Relaxed surfaces of La2Sn2O7 (Fd-3m)

Miller indices refer to the conventional cell with roughly a = 10.7 Å. A slab's termination, or an adsorbate's site, needn't be the most stable one. Unless it was free, the lattice is the bulk crystal's, which may come from another functional.

A (221) slab (24 La, 84 O and 24 Sn atoms), relaxed in r2SCAN with the first 56 atoms held:
132
Lattice="7.586 0 0 0 22.7579 0 0 0 27.9948" pbc="T T F"
O 5.689 9.307 11.806
O 1.896 8.85 11.967
O 1.896 19.773 12.129
O 0.342 3.275 12.29
O 3.45 3.275 12.29
La 0 7.586 12.414
La 3.793 7.586 12.414
Sn 0 18.965 12.414
Sn 3.793 18.965 12.414
O 4.135 11.897 12.538
O 7.243 11.897 12.538
O 5.689 18.157 12.7
O 5.689 6.322 12.861
O 1.896 5.865 13.023
O 4.135 0.746 13.184
O 7.243 0.746 13.184
La 1.896 10.747 13.308
Sn 5.689 10.747 13.308
La 1.896 22.126 13.308
Sn 5.689 22.126 13.308
O 4.135 20.747 13.432
O 7.243 20.747 13.432
O 1.896 15.629 13.594
O 5.689 15.172 13.755
O 5.689 3.336 13.917
O 4.135 9.597 14.078
O 7.243 9.597 14.078
Sn 0 2.529 14.202
Sn 3.793 2.529 14.202
La 0 13.908 14.202
La 3.793 13.908 14.202
O 0.342 18.219 14.326
O 3.45 18.219 14.326
O 1.896 1.721 14.488
O 1.896 12.643 14.649
O 5.689 12.187 14.811
O 0.342 7.068 14.972
O 3.45 7.068 14.972
Sn 1.896 5.689 15.096
La 5.689 5.689 15.096
Sn 1.896 17.068 15.096
La 5.689 17.068 15.096
O 0.342 4.311 15.22
O 3.45 4.311 15.22
O 5.689 21.95 15.382
O 1.896 21.494 15.543
O 1.896 9.658 15.705
O 0.342 15.918 15.866
O 3.45 15.918 15.866
Sn 0 8.85 15.99
Sn 3.793 8.85 15.99
La 0 20.229 15.99
La 3.793 20.229 15.99
O 4.135 1.782 16.114
O 7.243 1.782 16.114
O 5.689 8.043 16.276
O 0.426 4.796 7.747
O 3.367 4.796 7.747
La 5.689 3.367 7.836
O 0.224 2.187 7.976
O 3.569 2.187 7.976
Sn 1.896 3.32 8.087
O 1.896 7.291 8.693
O 5.689 5.781 8.76
Sn 0.078 6.322 8.949
Sn 3.715 6.322 8.949
O 4.035 21.848 9.094
O 7.344 21.848 9.094
O 4.15 8.26 9.567
O 7.229 8.26 9.567
La 1.896 9.534 9.611
O 4.139 10.905 9.591
O 7.24 10.905 9.591
Sn 5.689 9.586 9.831
La 1.896 20.693 9.783
Sn 5.689 20.938 9.909
O 5.689 2.647 9.969
O 1.896 3.057 10.071
O 5.689 13.457 10.315
La 3.803 1.144 10.352
La 7.576 1.144 10.352
O 4.196 19.667 10.544
O 7.183 19.667 10.544
O 1.896 11.936 10.616
Sn 3.871 12.611 10.692
Sn 7.507 12.611 10.692
O 0.317 5.638 10.799
O 3.476 5.638 10.799
O 1.896 22.641 10.911
O 5.689 22.44 11.243
O 0.389 14.453 11.392
O 3.404 14.453 11.392
O 0.325 17.085 11.439
O 3.468 17.085 11.439
La 5.689 16.028 11.458
Sn 1.896 4.384 11.624
Sn 1.896 15.868 11.635
La 5.689 4.236 11.711
O 5.689 18.882 16.284
O 1.896 18.535 16.497
O 4.113 13.374 16.707
O 7.266 13.374 16.707
O 4.088 10.666 16.891
O 7.291 10.666 16.891
La 1.896 0.622 17.004
Sn 5.689 0.597 16.969
La 1.896 11.852 17.023
Sn 5.689 11.916 16.999
O 1.896 5.565 17.113
O 5.689 5.061 17.244
O 4.028 22.18 17.476
O 7.351 22.18 17.476
Sn 0.006 15.092 17.653
Sn 3.787 15.092 17.653
La 0.015 3.758 17.839
La 3.778 3.758 17.839
O 0.371 8.164 17.857
O 3.422 8.164 17.857
O 5.689 15.743 17.911
O 1.896 2.537 18.214
O 5.689 2.214 18.283
O 1.896 14.811 18.309
Sn 1.896 6.885 18.747
La 5.689 6.846 18.788
O 5.689 11.664 18.958
O 1.896 11.316 19.112
O 0.218 5.783 19.263
O 3.575 5.783 19.263
La 0.028 9.907 19.516
La 3.765 9.907 19.516
O 5.689 8.803 20.027
O 1.896 8.501 20.065

A (221) slab (24 La, 84 O and 24 Sn atoms), relaxed in r2SCAN with the first 56 atoms held:
132
Lattice="7.586 0 0 0 22.7579 0 0 0 27.9948" pbc="T T F"
O 5.689 9.307 11.806
O 1.896 8.85 11.967
O 1.896 19.773 12.129
O 0.342 3.275 12.29
O 3.45 3.275 12.29
La 0 7.586 12.414
La 3.793 7.586 12.414
Sn 0 18.965 12.414
Sn 3.793 18.965 12.414
O 4.135 11.897 12.538
O 7.243 11.897 12.538
O 5.689 18.157 12.7
O 5.689 6.322 12.861
O 1.896 5.865 13.023
O 4.135 0.746 13.184
O 7.243 0.746 13.184
La 1.896 10.747 13.308
Sn 5.689 10.747 13.308
La 1.896 22.126 13.308
Sn 5.689 22.126 13.308
O 4.135 20.747 13.432
O 7.243 20.747 13.432
O 1.896 15.629 13.594
O 5.689 15.172 13.755
O 5.689 3.336 13.917
O 4.135 9.597 14.078
O 7.243 9.597 14.078
Sn 0 2.529 14.202
Sn 3.793 2.529 14.202
La 0 13.908 14.202
La 3.793 13.908 14.202
O 0.342 18.219 14.326
O 3.45 18.219 14.326
O 1.896 1.721 14.488
O 1.896 12.643 14.649
O 5.689 12.187 14.811
O 0.342 7.068 14.972
O 3.45 7.068 14.972
Sn 1.896 5.689 15.096
La 5.689 5.689 15.096
Sn 1.896 17.068 15.096
La 5.689 17.068 15.096
O 0.342 4.311 15.22
O 3.45 4.311 15.22
O 5.689 21.95 15.382
O 1.896 21.494 15.543
O 1.896 9.658 15.705
O 0.342 15.918 15.866
O 3.45 15.918 15.866
Sn 0 8.85 15.99
Sn 3.793 8.85 15.99
La 0 20.229 15.99
La 3.793 20.229 15.99
O 4.135 1.782 16.114
O 7.243 1.782 16.114
O 5.689 8.043 16.276
O 0.426 4.798 7.746
O 3.367 4.798 7.746
La 5.689 3.368 7.834
O 0.224 2.189 7.972
O 3.569 2.189 7.972
Sn 1.896 3.322 8.085
O 1.896 7.292 8.695
O 5.689 5.784 8.762
Sn 0.079 6.323 8.95
Sn 3.714 6.323 8.95
O 4.035 21.85 9.093
O 7.344 21.85 9.093
O 4.151 8.261 9.566
O 7.228 8.261 9.566
La 1.896 9.538 9.612
O 4.139 10.904 9.591
O 7.24 10.904 9.591
Sn 5.689 9.587 9.832
La 1.896 20.69 9.785
Sn 5.689 20.939 9.908
O 5.689 2.649 9.967
O 1.896 3.059 10.07
La 3.803 1.143 10.35
La 7.576 1.143 10.35
O 5.689 13.453 10.313
O 4.195 19.67 10.544
O 7.184 19.67 10.544
O 1.896 11.934 10.614
Sn 3.872 12.611 10.693
Sn 7.507 12.611 10.693
O 0.316 5.637 10.799
O 3.477 5.637 10.799
O 1.896 22.643 10.91
O 5.689 22.442 11.242
O 0.389 14.454 11.382
O 3.404 14.454 11.382
O 0.325 17.086 11.436
O 3.468 17.086 11.436
La 5.689 16.029 11.461
Sn 1.896 4.384 11.624
Sn 1.896 15.869 11.636
La 5.689 4.236 11.709
O 5.689 18.896 16.275
O 1.896 18.551 16.489
O 4.122 13.372 16.695
O 7.257 13.372 16.695
O 4.088 10.663 16.897
O 7.291 10.663 16.897
La 1.896 0.624 16.999
Sn 5.689 0.6 16.968
La 1.896 11.883 17.029
Sn 5.689 11.922 16.994
O 1.896 5.563 17.115
O 5.689 5.06 17.245
O 4.03 22.189 17.479
O 7.349 22.189 17.479
Sn 0.003 15.091 17.661
Sn 3.79 15.091 17.661
La 0.012 3.753 17.839
La 3.781 3.753 17.839
O 0.367 8.156 17.858
O 3.426 8.156 17.858
O 5.689 15.763 17.87
O 1.896 2.537 18.213
O 5.689 2.216 18.284
O 1.896 14.731 18.272
Sn 1.896 6.89 18.743
La 5.689 6.854 18.781
O 5.689 11.648 18.956
O 1.896 11.308 19.111
O 0.222 5.778 19.261
O 3.571 5.778 19.261
La 0.021 9.92 19.505
La 3.772 9.92 19.505
O 5.689 8.799 20.023
O 1.896 8.496 20.061

A (221) slab (24 La, 84 O and 24 Sn atoms), relaxed in r2SCAN with the first 54 atoms held:
132
Lattice="7.586 0 0 0 22.7579 0 0 0 27.2622" pbc="T T F"
O 1.896 18.965 11.558
O 1.896 7.129 11.719
O 0.342 13.39 11.88
O 3.45 13.39 11.88
Sn 0 6.322 12.005
Sn 3.793 6.322 12.005
La 0 17.701 12.005
La 3.793 17.701 12.005
O 4.135 22.012 12.129
O 7.243 22.012 12.129
O 5.689 5.514 12.29
O 5.689 16.436 12.452
O 1.896 15.98 12.613
O 4.135 10.861 12.774
O 7.243 10.861 12.774
La 1.896 9.482 12.899
Sn 5.689 9.482 12.899
La 1.896 20.861 12.899
Sn 5.689 20.861 12.899
O 4.135 8.104 13.023
O 7.243 8.104 13.023
O 1.896 2.985 13.184
O 5.689 2.529 13.346
O 5.689 13.451 13.507
O 4.135 19.711 13.668
O 7.243 19.711 13.668
La 0 1.264 13.793
La 3.793 1.264 13.793
Sn 0 12.643 13.793
Sn 3.793 12.643 13.793
O 0.342 5.575 13.917
O 3.45 5.575 13.917
O 1.896 11.836 14.078
O 1.896 0 14.24
O 5.689 22.301 14.401
O 0.342 17.183 14.562
O 3.45 17.183 14.562
Sn 1.896 4.425 14.687
La 5.689 4.425 14.687
Sn 1.896 15.804 14.687
La 5.689 15.804 14.687
O 0.342 14.426 14.811
O 3.45 14.426 14.811
O 5.689 9.307 14.972
O 1.896 8.85 15.134
O 1.896 19.773 15.295
O 0.342 3.275 15.456
O 3.45 3.275 15.456
La 0 7.586 15.581
La 3.793 7.586 15.581
Sn 0 18.965 15.581
Sn 3.793 18.965 15.581
O 4.135 11.897 15.705
O 7.243 11.897 15.705
O 5.689 6.698 7.931
O 1.896 6.382 7.965
La 3.8 5.227 8.509
La 7.579 5.227 8.509
O 4.021 9.4 8.733
O 7.358 9.4 8.733
O 5.689 3.89 8.845
O 1.896 3.557 9.006
O 4.183 21.173 9.135
O 7.196 21.173 9.135
La 1.896 8.303 9.218
Sn 5.689 8.277 9.258
La 1.896 19.663 9.267
O 4.007 18.603 9.42
O 7.372 18.603 9.42
Sn 5.689 19.724 9.461
O 1.896 12.943 9.708
O 5.689 12.638 9.782
O 5.689 0.841 10.053
O 4.152 7.027 10.133
O 7.227 7.027 10.133
La 3.807 11.407 10.162
La 7.572 11.407 10.162
Sn 3.864 22.753 10.285
Sn 7.515 22.753 10.285
O 1.896 22.017 10.364
O 0.252 15.709 10.55
O 3.541 15.709 10.55
O 1.896 10.111 10.736
La 5.689 3.193 10.923
O 5.689 9.613 10.873
Sn 1.896 3.208 10.974
Sn 1.896 14.538 11.039
La 5.689 14.539 10.995
O 0.299 4.495 11.087
O 3.494 4.495 11.087
O 0.397 1.733 11.226
O 3.396 1.733 11.226
O 5.689 19.474 11.462
O 5.689 18.261 15.943
O 1.896 5.836 16.192
O 5.689 6.186 16.324
La 1.896 10.947 16.386
Sn 5.689 22.054 16.356
Sn 5.689 10.848 16.503
O 4.105 20.853 16.535
O 7.274 20.853 16.535
O 4.183 0.708 16.597
O 7.196 0.708 16.597
La 1.896 21.913 16.556
O 1.896 15.526 16.696
O 5.689 15.346 16.984
Sn 0.079 2.541 17.297
Sn 3.714 2.541 17.297
O 4.106 9.519 17.265
O 7.273 9.519 17.265
O 5.689 3.175 17.431
La 3.797 13.948 17.446
La 7.582 13.948 17.446
O 0.412 18.238 17.444
O 3.381 18.238 17.444
O 1.896 1.669 17.638
O 1.896 12.689 17.773
O 5.689 12.338 17.905
Sn 1.896 16.94 18.098
Sn 1.896 5.528 18.153
La 5.689 17.193 18.23
O 0.371 4.189 18.44
O 3.422 4.189 18.44
O 0.351 6.835 18.361
O 3.442 6.835 18.361
La 5.689 5.564 18.482
O 0.225 16.015 18.881
O 3.568 16.015 18.881
Sn 3.811 8.741 19.104
Sn 7.568 8.741 19.104
O 5.689 7.918 19.499
O 1.896 9.213 19.543

A (531) slab (24 La, 84 O and 24 Sn atoms), relaxed in r2SCAN with the first 49 atoms held:
132
Lattice="13.1393 0 0 -2.1899 12.9555 0 0 0 26.3187" pbc="T T F"
O 5.277 4.933 11.119
O 10.554 3.095 11.245
O 11.847 5.534 11.447
O 10.052 0.388 11.535
O 3.087 9.005 11.573
Sn 3.285 4.997 11.717
Sn 9.854 4.997 11.717
La 2.19 11.475 11.717
Sn 8.76 11.475 11.717
O 3.483 0.99 11.862
O 9.657 9.606 11.9
O 7.862 4.46 11.988
O 9.155 6.899 12.19
O 1.293 5.061 12.316
O 0 11.105 12.397
La 1.095 0.185 12.624
La 7.665 0.185 12.624
O 6.174 2.355 12.605
Sn 0 6.663 12.624
La 6.57 6.663 12.624
O 6.965 10.971 12.643
O 0 2.221 12.851
O -1.293 8.264 12.933
O 3.984 6.426 13.059
O 3.483 3.72 13.348
O 5.277 8.866 13.26
O 9.657 12.336 13.386
Sn 4.38 1.851 13.531
La 10.949 1.851 13.531
Sn 3.285 8.329 13.531
Sn 9.854 8.329 13.531
O 10.052 4.321 13.676
O 3.087 12.938 13.714
O 1.293 7.791 13.802
O 2.585 10.231 14.003
O 7.862 8.393 14.129
O 8.76 1.481 14.211
La 1.095 3.516 14.438
La 7.665 3.516 14.438
O -0.395 5.686 14.419
La 0 9.994 14.438
Sn 6.57 9.994 14.438
O 2.585 1.347 14.456
O 6.57 5.552 14.664
O 5.277 11.596 14.746
O 10.554 9.758 14.872
O -1.293 12.197 15.074
O 5.277 2.712 15.199
O 10.052 7.051 15.162
O 9.463 11.918 7.893
O 2.918 2.479 8.043
O 7.807 6.611 7.987
La 2.277 4.601 8.233
Sn 0.998 11.293 8.159
O 9.573 3.228 8.315
O 1.319 7.109 8.29
O 5.751 11.021 8.313
Sn 7.597 11.645 8.4
Sn 8.56 4.858 8.467
O 9.069 0.508 8.551
O 0.186 4.444 8.737
O -0.919 11.504 8.693
La 6.638 0.311 8.973
La 5.469 6.442 9.048
O 6.785 4.279 9.063
La -0.796 6.525 9.089
O 4.16 8.426 9.076
Sn 10.805 12.872 9.125
O 11.008 8.396 9.273
O 1.885 12.722 9.299
O 11.842 1.524 9.402
O 1.32 9.968 9.675
O 5.28 2.058 9.826
O 9.755 5.739 9.792
Sn 2.28 8.066 9.823
Sn 3.268 1.67 9.854
Sn 9.86 1.819 9.851
La 8.884 8.093 9.942
O 3.136 6.145 10.032
O 7.919 10.526 10.03
O 1.264 1.062 10.141
O 7.874 1.794 10.505
O 2.553 3.53 10.459
O 6.575 7.716 10.488
La 5.384 9.791 10.595
La -0.033 3.28 10.704
La -1.119 9.768 10.755
O 10.561 11.897 10.849
O 4.371 11.959 10.848
Sn 6.505 3.318 10.857
O 0.465 7.651 10.853
Sn 3.337 11.669 15.315
Sn 10.988 5.249 15.355
O 3.393 7.544 15.404
Sn 9.866 11.667 15.391
O 11.874 3.364 15.53
La 4.36 5.15 15.534
O 7.842 11.181 15.571
O 1.354 11.685 15.834
O 11.369 0.611 15.979
O 9.171 4.627 16.159
Sn 2.19 0.246 16.26
O 2.071 4.706 16.315
La 1.019 6.882 16.295
O 6.117 9.116 16.366
La 8.641 0.313 16.482
O 0.918 1.864 16.471
O 6.113 0.21 16.637
O 0.036 9.046 16.635
La 7.532 6.7 16.688
O 11.918 6.275 16.924
O 3.517 10.331 16.86
Sn 5.361 2.014 17.042
Sn 4.244 8.421 16.978
La 10.836 8.47 16.983
Sn 12.062 2.141 17.124
O 7.392 2.521 17.051
O 5.237 6.681 17.226
O 9.972 10.824 17.262
O 3.478 1.326 17.453
O 4.533 3.707 17.681
O 10.101 2.226 17.822
Sn 8.807 3.691 17.89
O 8.739 8.216 17.898
La 7.817 10.302 17.898
La 1.399 10.396 17.923
O -0.235 12.044 17.925
O 2.487 8.141 17.979
La 2.123 3.208 18.115
O 6.679 12.062 18.321
O -0.113 2.965 18.61
O 8.007 5.228 18.647
